Relaxed structures: Co3Al2B2

Films of Co3Al2B2 with (100) faces were cut to different thicknesses. Each has the bulk's composition, and bare surfaces. Indices refer to the conventional cell of the ordered crystal (Cmmm). The in-plane lattice was held at the bulk's, and all atoms relaxed.

The (100) surface of Co3Al2B2 (Cmmm), 4.4 Å film, spin-polarized, relaxed in PBEsol (VASP) (doubtful: the cell's symmetry or starting geometry may have kept it from a lower structure):
21
Lattice="16.8015 0 0 0 2.7397 0 0 0 15.9063" pbc="T T F"
B 3.816 1.37 6.448
B 12.985 1.37 6.448
Co 8.401 0 6.538
Co 5.262 0 6.598
Co 11.539 0 6.598
Al 1.509 1.37 6.563
Al 15.292 1.37 6.563
Co 0 0 7.953
Co 3.154 0 7.953
Co 13.647 0 7.953
B 4.777 1.37 7.953
Al 6.999 1.37 7.953
Al 9.803 1.37 7.953
B 12.025 1.37 7.953
Co 5.262 0 9.308
Co 11.539 0 9.308
Al 1.509 1.37 9.343
Al 15.292 1.37 9.343
Co 8.401 0 9.368
B 3.816 1.37 9.458
B 12.985 1.37 9.458

The (100) surface of Co3Al2B2 (Cmmm), 5.8 Å film, spin-polarized, relaxed in PBEsol (VASP) (doubtful: the cells may differ in a second way, such as a distortion that only some of them made, so their differences needn't come from the stated change):
28
Lattice="16.8015 0 0 0 2.7397 0 0 0 17.3595" pbc="T T F"
Al 1.726 1.37 6.166
Al 15.076 1.37 6.166
B 4.349 1.37 6.454
B 12.452 1.37 6.454
Co 5.697 0 6.912
Co 11.104 0 6.912
Co 8.401 0 7.015
Co 0 0 7.169
Co 3.306 0 7.595
Co 13.496 0 7.595
B 4.883 1.37 8.132
B 11.919 1.37 8.132
Al 7.088 1.37 8.522
Al 9.713 1.37 8.522
Al 1.313 1.37 8.838
Al 15.489 1.37 8.838
B 3.518 1.37 9.228
B 13.283 1.37 9.228
Co 5.095 0 9.765
Co 11.706 0 9.765
Co 8.401 0 10.19
Co 0 0 10.344
Co 2.704 0 10.448
Co 14.098 0 10.448
B 4.052 1.37 10.905
B 12.75 1.37 10.905
Al 6.675 1.37 11.194
Al 10.126 1.37 11.194

The (100) surface of Co3Al2B2 (Cmmm), 7.3 Å film, spin-polarized, relaxed in PBEsol (VASP) (doubtful: the cell's symmetry or starting geometry may have kept it from a lower structure):
35
Lattice="16.8015 0 0 0 2.7397 0 0 0 18.8126" pbc="T T F"
B 3.732 1.37 6.442
B 13.069 1.37 6.442
Co 8.401 0 6.547
Al 1.531 1.37 6.496
Al 15.27 1.37 6.496
Co 5.221 0 6.644
Co 11.581 0 6.644
Co 0 0 7.742
B 4.701 1.37 7.935
Al 6.993 1.37 7.917
Al 9.808 1.37 7.917
B 12.1 1.37 7.935
Co 3.072 0 8.04
Co 13.73 0 8.04
Co 5.344 0 9.406
Co 8.401 0 9.406
Co 11.458 0 9.406
Al 1.34 1.37 9.406
B 3.711 1.37 9.406
B 13.09 1.37 9.406
Al 15.462 1.37 9.406
Co 3.072 0 10.773
Co 13.73 0 10.773
B 4.701 1.37 10.878
Al 6.993 1.37 10.895
Al 9.808 1.37 10.895
B 12.1 1.37 10.878
Co 0 0 11.07
Co 5.221 0 12.169
Co 11.581 0 12.169
Co 8.401 0 12.266
Al 1.531 1.37 12.316
Al 15.27 1.37 12.316
B 3.732 1.37 12.37
B 13.069 1.37 12.37
